Relaxed structures from a DFT study of the reaction As (adatom) + Si (top layer) → As (top layer) + Si (adatom) (an adatom's exchange into the top layer) on clean Si0.5Ge0.5(001)-2×1, strained to the lattice of Si (−2.0%)

They can include metastable forms and reference structures, such as a clean host or a free molecule. Learned potentials proposed many of the starting structures, and made any amorphous part.

A slab (AsGe55H32Si57, net moment 1 μB), relaxed in r2SCAN+rVV10 with the first 64 atoms held:
145
Lattice="15.3748 0 0 0 15.3748 0 0 0 25" pbc="T T F"
H 1.922 0.803 6.033
H 5.766 0.766 6
H 9.609 0.803 6.033
H 13.453 0.766 6
H 1.922 3.04 6.033
H 9.609 3.04 6.033
H 5.766 3.078 6
H 13.453 3.078 6
H 1.922 4.647 6.033
H 5.766 4.647 6.033
H 9.609 4.61 6
H 13.453 4.61 6
H 1.922 6.884 6.033
H 5.766 6.884 6.033
H 9.609 6.921 6
H 13.453 6.921 6
H 1.922 8.453 6
H 5.766 8.453 6
H 9.609 8.453 6
H 13.453 8.491 6.033
H 13.453 10.728 6.033
H 1.922 10.765 6
H 5.766 10.765 6
H 9.609 10.765 6
H 1.922 12.335 6.033
H 5.766 12.335 6.033
H 9.609 12.297 6
H 13.453 12.335 6.033
H 1.922 14.571 6.033
H 5.766 14.571 6.033
H 9.609 14.609 6
H 13.453 14.571 6.033
Si 1.922 1.922 7.018
Ge 5.766 1.922 7.018
Si 9.609 1.922 7.018
Ge 13.453 1.922 7.018
Si 1.922 5.766 7.018
Si 5.766 5.766 7.018
Ge 9.609 5.766 7.018
Ge 13.453 5.766 7.018
Ge 1.922 9.609 7.018
Ge 5.766 9.609 7.018
Ge 9.609 9.609 7.018
Si 13.453 9.609 7.018
Si 1.922 13.453 7.018
Si 5.766 13.453 7.018
Ge 9.609 13.453 7.018
Si 13.453 13.453 7.018
Si 0 1.922 8.424
Ge 3.844 1.922 8.424
Si 7.687 1.922 8.424
Ge 11.531 1.922 8.424
Ge 0 5.766 8.424
Si 3.844 5.766 8.424
Ge 7.687 5.766 8.424
Ge 11.531 5.766 8.424
Ge 0 9.609 8.424
Si 3.844 9.609 8.424
Si 7.687 9.609 8.424
Si 11.531 9.609 8.424
Ge 0 13.453 8.424
Ge 3.844 13.453 8.424
Si 7.687 13.453 8.424
Si 11.531 13.453 8.424
Si 15.324 0.03 9.811
Ge 7.675 3.818 9.837
Ge 15.331 3.814 9.841
Si 3.9 3.869 9.794
Si 11.592 3.851 9.842
Ge 3.805 7.678 9.799
Ge 7.675 7.715 9.848
Si 15.343 7.683 9.82
Ge 3.861 11.513 9.816
Si 7.706 11.528 9.767
Si 11.562 11.531 9.779
Si 15.368 11.535 9.81
Si 7.674 15.373 9.797
Ge 11.535 7.718 9.852
Ge 11.542 15.341 9.868
Ge 3.847 15.369 9.882
Si 1.854 0.025 11.146
Ge 1.979 3.809 11.141
Si 1.864 7.71 11.143
Si 1.905 11.513 11.117
Si 9.626 11.544 11.092
Ge 9.651 3.822 11.194
Si 9.599 7.743 11.213
Ge 5.817 11.563 11.244
Si 9.555 15.339 11.177
Si 13.473 0.011 11.292
Ge 5.759 3.834 11.331
Si 13.445 3.827 11.308
Ge 5.715 7.659 11.287
Ge 13.479 7.708 11.318
Ge 13.478 11.554 11.266
Ge 5.805 15.347 11.339
Si 1.926 1.892 12.522
Si 9.599 1.868 12.529
Ge 1.917 5.78 12.535
Si 1.919 9.627 12.461
Si 9.74 9.679 12.495
Ge 1.912 13.444 12.497
Si 9.574 13.406 12.493
Ge 9.625 5.815 12.59
Si 13.441 1.92 12.687
Ge 5.67 9.62 12.668
Si 13.525 9.643 12.72
Si 13.501 13.493 12.696
Ge 5.728 1.905 12.827
Ge 13.493 5.737 12.781
Ge 5.752 5.772 12.828
Ge 5.822 13.409 12.851
Si 7.749 9.618 13.786
Ge 0.044 1.873 14.036
Si 0.122 9.556 13.99
Si 3.688 9.701 14.026
Ge 11.552 9.728 14.05
Ge 11.485 13.307 13.967
Ge 7.798 1.736 14.133
Si 3.688 1.986 14.082
Ge 11.471 2.041 14.062
Si 0.097 5.918 14.123
Si 3.752 13.262 14.08
Si 7.875 13.404 14.139
Si 0.046 13.578 14.068
Ge 3.754 5.624 14.22
Ge 11.484 5.684 14.167
Ge 7.752 5.867 14.253
Si 0.953 3.896 14.85
Si 2.808 7.694 14.804
Si 0.958 11.577 14.775
Ge 2.856 15.296 14.882
Ge 10.56 15.335 14.864
Ge 8.778 3.792 15.02
Si 8.765 11.423 15.116
Si 10.995 7.746 15.226
Si 8.656 7.894 15.189
Si 0.584 7.779 15.515
Si 8.289 15.241 15.619
Ge 0.476 0.002 15.686
Si 11.082 3.821 15.657
Ge 3.235 11.477 15.664
Ge 11.143 11.548 15.7
Ge 3.211 3.731 15.755
As 7.463 9.708 16.166

A slab (AsGe55H32Si57, net moment 1 μB), relaxed in r2SCAN+rVV10 with the first 64 atoms held:
145
Lattice="15.3748 0 0 0 15.3748 0 0 0 25" pbc="T T F"
H 1.922 0.803 6.033
H 5.766 0.766 6
H 9.609 0.803 6.033
H 13.453 0.766 6
H 1.922 3.04 6.033
H 9.609 3.04 6.033
H 5.766 3.078 6
H 13.453 3.078 6
H 1.922 4.647 6.033
H 5.766 4.647 6.033
H 9.609 4.61 6
H 13.453 4.61 6
H 1.922 6.884 6.033
H 5.766 6.884 6.033
H 9.609 6.921 6
H 13.453 6.921 6
H 1.922 8.453 6
H 5.766 8.453 6
H 9.609 8.453 6
H 13.453 8.491 6.033
H 13.453 10.728 6.033
H 1.922 10.765 6
H 5.766 10.765 6
H 9.609 10.765 6
H 1.922 12.335 6.033
H 5.766 12.335 6.033
H 9.609 12.297 6
H 13.453 12.335 6.033
H 1.922 14.571 6.033
H 5.766 14.571 6.033
H 9.609 14.609 6
H 13.453 14.571 6.033
Si 1.922 1.922 7.018
Ge 5.766 1.922 7.018
Si 9.609 1.922 7.018
Ge 13.453 1.922 7.018
Si 1.922 5.766 7.018
Si 5.766 5.766 7.018
Ge 9.609 5.766 7.018
Ge 13.453 5.766 7.018
Ge 1.922 9.609 7.018
Ge 5.766 9.609 7.018
Ge 9.609 9.609 7.018
Si 13.453 9.609 7.018
Si 1.922 13.453 7.018
Si 5.766 13.453 7.018
Ge 9.609 13.453 7.018
Si 13.453 13.453 7.018
Si 0 1.922 8.424
Ge 3.844 1.922 8.424
Si 7.687 1.922 8.424
Ge 11.531 1.922 8.424
Ge 0 5.766 8.424
Si 3.844 5.766 8.424
Ge 7.687 5.766 8.424
Ge 11.531 5.766 8.424
Ge 0 9.609 8.424
Si 3.844 9.609 8.424
Si 7.687 9.609 8.424
Si 11.531 9.609 8.424
Ge 0 13.453 8.424
Ge 3.844 13.453 8.424
Si 7.687 13.453 8.424
Si 11.531 13.453 8.424
Si 7.681 0.006 9.805
Si 15.314 0.032 9.821
Ge 7.654 3.81 9.828
Si 11.599 3.845 9.816
Ge 15.351 3.807 9.832
Si 3.898 3.868 9.789
Ge 3.826 7.688 9.816
Ge 7.643 7.721 9.836
Ge 11.539 7.718 9.836
Si 15.361 7.696 9.809
Ge 3.88 11.501 9.837
Si 7.706 11.522 9.781
Si 11.557 11.53 9.785
Si 15.357 11.529 9.826
Ge 3.842 0 9.876
Ge 11.54 15.344 9.87
Si 1.852 0.029 11.144
Ge 1.985 3.811 11.15
Ge 9.657 3.773 11.136
Si 1.87 7.719 11.144
Si 1.906 11.512 11.121
Si 9.631 11.521 11.109
Si 9.568 0.003 11.196
Si 9.585 7.745 11.151
Ge 5.797 0.006 11.328
Si 13.455 0.008 11.315
Ge 5.739 3.836 11.332
Si 13.455 3.797 11.266
Ge 5.724 7.693 11.342
Ge 13.489 7.746 11.284
Ge 5.841 11.522 11.301
Ge 13.453 11.54 11.299
Ge 9.433 5.779 12.425
Si 1.931 1.891 12.53
Ge 1.9 5.79 12.534
Si 1.904 9.63 12.473
Si 9.649 9.63 12.496
Ge 1.904 13.45 12.491
Si 9.592 13.418 12.469
Si 9.585 1.902 12.578
Si 13.435 1.932 12.705
Ge 13.568 5.739 12.655
Si 13.484 13.484 12.727
Ge 5.763 1.919 12.846
Ge 5.749 5.773 12.827
Ge 5.754 9.613 12.826
Si 13.468 9.623 12.778
Ge 5.792 13.438 12.811
Ge 11.429 5.775 13.773
Ge 0.043 1.852 14.041
Si 0.097 9.534 14.01
Si 7.846 9.544 14.021
Si 3.672 9.704 14.047
Ge 11.453 13.335 14.009
Si 3.705 2.005 14.081
Ge 11.485 2.059 14.134
Si 0.076 5.899 14.127
Ge 11.447 9.662 14.114
Si 3.742 13.287 14.073
Si 7.838 13.526 14.072
Si 0.048 13.563 14.069
Ge 7.826 1.975 14.178
Ge 3.743 5.645 14.214
Ge 7.784 5.681 14.185
Si 0.947 3.878 14.848
Si 2.78 7.7 14.826
Si 8.739 11.533 14.849
Si 0.948 11.555 14.781
Ge 2.861 15.324 14.884
Ge 10.493 15.368 14.917
Si 10.579 4.015 15.231
Si 10.688 7.618 15.157
As 8.291 7.725 15.512
Si 0.545 7.755 15.529
Si 8.212 15.352 15.552
Ge 3.206 3.751 15.748
Ge 3.219 11.498 15.66
Ge 11.011 11.543 15.719
Ge 0.477 15.36 15.693
Ge 8.167 3.85 15.834
Si 11.72 5.812 16.278
